Relaxed surfaces of TaZr2C3 (Immm)

Miller indices refer to the conventional cell with roughly a = 3.3 Å, b = 9.8 Å, c = 4.6 Å. A slab's termination, or an adsorbate's site, needn't be the most stable one. Unless it was free, the lattice is the bulk crystal's, which may come from another functional.

A (001) slab (12 C, 4 Ta and 8 Zr atoms), relaxed in r2SCAN:
24
Lattice="3.2622 0 0 0 9.8135 0 0 0 21.9267" pbc="T T F"
C 1.631 1.534 7.49
Zr 0 3.244 7.544
C 1.631 4.907 7.522
Zr 0 6.57 7.544
C 1.631 8.28 7.49
Ta 0 0 7.723
C 0 0 9.81
Zr 1.631 1.661 9.85
C 0 3.336 9.758
Ta 1.631 4.907 9.794
C 0 6.477 9.758
Zr 1.631 8.153 9.85
Ta 0 0 12.133
Zr 0 3.246 12.077
C 1.631 4.907 12.116
Zr 0 6.568 12.077
C 1.631 1.57 12.169
C 1.631 8.243 12.169
Ta 1.631 4.907 14.203
C 0 0 14.405
Zr 1.631 1.663 14.383
C 0 3.373 14.436
C 0 6.441 14.436
Zr 1.631 8.15 14.383

A (001) slab with H added as an adsorbate (24 C, 1 H, 8 Ta and 16 Zr atoms), relaxed in r2SCAN with the first 24 atoms held:
49
Lattice="6.5243 0 0 0 9.8135 0 0 0 21.9267" pbc="T T F"
C 1.631 1.534 6.24
C 4.893 1.534 6.24
C 1.631 8.28 6.24
C 4.893 8.28 6.24
Zr 0 3.244 6.294
Zr 3.262 3.244 6.294
C 1.631 4.907 6.272
C 4.893 4.907 6.272
Zr 0 6.57 6.294
Zr 3.262 6.57 6.294
Ta 0 0 6.473
Ta 3.262 0 6.473
C 0 3.336 8.508
C 3.262 3.336 8.508
Ta 1.631 4.907 8.544
Ta 4.893 4.907 8.544
C 0 6.477 8.508
C 3.262 6.477 8.508
C 0 0 8.56
C 3.262 0 8.56
Zr 1.631 1.661 8.6
Zr 4.893 1.661 8.6
Zr 1.631 8.153 8.6
Zr 4.893 8.153 8.6
Zr 0 3.243 10.841
Zr 3.262 3.245 10.825
Zr 0 6.575 10.829
Zr 3.262 6.577 10.816
C 1.628 1.574 10.927
C 4.896 1.574 10.927
C 1.631 4.908 10.877
C 4.893 4.908 10.877
C 1.63 8.244 10.921
C 4.894 8.244 10.921
Ta 0 9.808 10.871
Ta 3.262 9.803 10.856
Ta 1.673 4.946 12.944
Ta 4.851 4.946 12.944
Zr 1.656 1.625 13.112
Zr 4.868 1.626 13.112
Zr 1.627 8.155 13.127
Zr 4.898 8.155 13.127
C 3.262 0.011 13.157
C 3.262 3.386 13.179
C 3.262 6.444 13.19
C 0 6.456 13.184
C 0 9.81 13.154
C 0 3.383 13.25
H 0 2.981 14.304

A (001) slab with S added as an adsorbate (24 C, 1 S, 8 Ta and 16 Zr atoms), relaxed in r2SCAN with the first 24 atoms held:
49
Lattice="6.5243 0 0 0 9.8135 0 0 0 21.9267" pbc="T T F"
C 1.631 1.534 6.24
C 4.893 1.534 6.24
C 1.631 8.28 6.24
C 4.893 8.28 6.24
Zr 0 3.244 6.294
Zr 3.262 3.244 6.294
C 1.631 4.907 6.272
C 4.893 4.907 6.272
Zr 0 6.57 6.294
Zr 3.262 6.57 6.294
Ta 0 0 6.473
Ta 3.262 0 6.473
C 0 3.336 8.508
C 3.262 3.336 8.508
Ta 1.631 4.907 8.544
Ta 4.893 4.907 8.544
C 0 6.477 8.508
C 3.262 6.477 8.508
C 0 0 8.56
C 3.262 0 8.56
Zr 1.631 1.661 8.6
Zr 4.893 1.661 8.6
Zr 1.631 8.153 8.6
Zr 4.893 8.153 8.6
Zr 0 3.249 10.825
Zr 3.262 3.258 10.82
Zr 0 6.565 10.825
Zr 3.262 6.555 10.82
Ta 0 0 10.944
Ta 3.262 0 10.895
C 1.632 1.574 10.934
C 4.892 1.574 10.934
C 1.63 4.907 10.864
C 4.894 4.907 10.864
C 1.632 8.24 10.934
C 4.892 8.24 10.934
Ta 1.622 4.907 12.944
Ta 4.902 4.907 12.944
C -0.001 0 13.01
C 3.262 0 13.132
Zr 1.654 1.698 13.171
Zr 4.87 1.698 13.171
C 0 3.381 13.18
C 3.262 3.358 13.19
C 0 6.432 13.18
C 3.262 6.455 13.191
Zr 1.654 8.116 13.171
Zr 4.87 8.115 13.171
S 0.002 0.001 14.783

A (001) slab with S added as an adsorbate (24 C, 1 S, 8 Ta and 16 Zr atoms), relaxed in r2SCAN with the first 24 atoms held:
49
Lattice="6.5243 0 0 0 9.8135 0 0 0 21.9267" pbc="T T F"
C 1.631 1.534 6.24
C 4.893 1.534 6.24
C 1.631 8.28 6.24
C 4.893 8.28 6.24
Zr 0 3.244 6.294
Zr 3.262 3.244 6.294
C 1.631 4.907 6.272
C 4.893 4.907 6.272
Zr 0 6.57 6.294
Zr 3.262 6.57 6.294
Ta 0 0 6.473
Ta 3.262 0 6.473
C 0 3.336 8.508
C 3.262 3.336 8.508
Ta 1.631 4.907 8.544
Ta 4.893 4.907 8.544
C 0 6.477 8.508
C 3.262 6.477 8.508
C 0 0 8.56
C 3.262 0 8.56
Zr 1.631 1.661 8.6
Zr 4.893 1.661 8.6
Zr 1.631 8.153 8.6
Zr 4.893 8.153 8.6
Zr 0 3.233 10.833
Zr 0 6.578 10.807
Zr 3.262 6.571 10.82
C 1.632 1.571 10.932
C 4.892 1.571 10.932
Zr 3.262 3.226 10.878
C 1.627 4.908 10.869
C 4.897 4.908 10.869
C 1.632 8.246 10.916
C 4.892 8.246 10.916
Ta 0 9.808 10.88
Ta 3.262 9.806 10.896
Ta 1.583 4.952 12.936
Ta 4.941 4.952 12.935
C 3.262 3.388 13.146
Zr 1.638 8.15 13.123
Zr 4.887 8.15 13.123
C 3.262 9.782 13.117
C 0 0.013 13.153
Zr 1.624 1.638 13.193
Zr 4.901 1.638 13.194
C 0 3.391 13.168
C 0 6.442 13.187
C 3.262 6.45 13.184
S 3.262 2.91 14.894

A (130) slab (12 C, 4 Ta and 8 Zr atoms), relaxed in r2SCAN:
24
Lattice="4.6178 0 0 -2.3089 6.9296 0 0 0 22.0333" pbc="T T F"
C 0 4.53 7.509
Zr 2.309 0.023 7.6
C 0 0.066 7.593
C 2.309 2.297 7.556
Zr 2.309 4.593 7.616
Ta 0 2.301 7.738
C 0 2.269 9.793
C 0 6.924 9.824
Zr 2.309 2.324 9.899
Zr 0 4.634 9.887
C 2.309 4.673 9.87
Ta 2.309 6.898 9.878
Zr 0 2.302 12.134
Zr 0 6.922 12.146
C 2.309 2.357 12.24
C 0 4.631 12.209
Ta 2.309 4.658 12.155
C 2.309 6.883 12.163
Ta 2.309 2.325 14.296
Zr 0 0.033 14.417
Zr 0 4.603 14.433
C 2.309 4.56 14.44
C 2.309 0.096 14.525
C 0 2.33 14.478

A (130) slab with H added as an adsorbate (24 C, 1 H, 8 Ta and 16 Zr atoms), relaxed in r2SCAN with the first 24 atoms held:
49
Lattice="2.3089 6.9296 0 -9.2356 0 0 0 0 22.0333" pbc="T T F"
C -4.618 0.066 6.343
C 0 0.066 6.343
C -6.927 2.297 6.306
C -2.309 2.297 6.306
C -4.618 4.53 6.259
C 0 4.53 6.259
Zr -6.927 0.023 6.35
Zr -2.309 0.023 6.35
Zr -6.927 4.593 6.366
Zr -2.309 4.593 6.366
Ta -4.618 2.301 6.488
Ta 0 2.301 6.488
C -4.618 2.269 8.543
C 0 2.269 8.543
Zr -6.927 2.324 8.649
Zr -2.309 2.324 8.649
Zr -4.618 4.634 8.637
Zr 0 4.634 8.637
C -6.927 4.673 8.62
C -2.309 4.673 8.62
Ta -6.927 6.898 8.628
C -4.618 6.924 8.574
Ta -2.309 6.898 8.628
C 0 6.924 8.574
Zr -4.622 2.303 10.877
Zr 0.003 2.299 10.873
Ta -6.917 4.66 10.892
Ta -2.315 4.659 10.888
C -6.929 6.884 10.922
Zr -4.616 6.924 10.876
C -2.305 6.884 10.922
Zr 0 6.919 10.894
C -6.926 2.364 10.987
C -2.312 2.358 10.997
C -4.619 4.631 10.955
C 0.001 4.632 10.962
Ta -6.922 2.336 13.037
Ta -2.319 2.387 13.033
Zr -9.192 0.036 13.145
Zr -4.661 0.033 13.149
C -4.62 2.338 13.225
C 0.007 2.34 13.227
C -6.923 4.559 13.189
Zr -4.625 4.607 13.176
C -2.314 4.559 13.202
Zr 0.007 4.569 13.161
C -6.927 0.095 13.278
C -2.308 0.098 13.35
H 0.036 6.73 14.435

A (130) slab with S added as an adsorbate (24 C, 1 S, 8 Ta and 16 Zr atoms), relaxed in r2SCAN with the first 24 atoms held:
49
Lattice="2.3089 6.9296 0 -9.2356 0 0 0 0 22.0333" pbc="T T F"
C -4.618 0.066 6.343
C 0 0.066 6.343
C -6.927 2.297 6.306
C -2.309 2.297 6.306
C -4.618 4.53 6.259
C 0 4.53 6.259
Zr -6.927 0.023 6.35
Zr -2.309 0.023 6.35
Zr -6.927 4.593 6.366
Zr -2.309 4.593 6.366
Ta -4.618 2.301 6.488
Ta 0 2.301 6.488
C -4.618 2.269 8.543
C 0 2.269 8.543
Zr -6.927 2.324 8.649
Zr -2.309 2.324 8.649
Zr -4.618 4.634 8.637
Zr 0 4.634 8.637
C -6.927 4.673 8.62
C -2.309 4.673 8.62
Ta -6.927 6.898 8.628
C -4.618 6.924 8.574
Ta -2.309 6.898 8.628
C 0 6.924 8.574
Zr -4.625 2.296 10.873
Zr 0.007 2.3 10.875
Ta -6.928 4.658 10.9
Ta -2.308 4.661 10.89
C -6.926 6.878 10.927
Zr -4.619 6.921 10.892
C -2.307 6.882 10.923
Zr 0.002 6.916 10.937
C -6.927 2.355 10.986
C -2.309 2.369 10.987
C -4.622 4.629 10.953
C 0.004 4.633 10.959
Ta -6.921 2.326 13.038
Ta -2.313 2.409 13.022
C -2.309 0.096 13.147
Zr -9.211 0.036 13.21
Zr -4.641 0.03 13.206
C -4.613 2.338 13.231
C -0.006 2.336 13.235
C -6.915 4.544 13.165
Zr -4.628 4.6 13.173
C -2.32 4.556 13.173
Zr 0.012 4.582 13.237
C -6.927 0.1 13.262
S -0.007 6.685 14.91
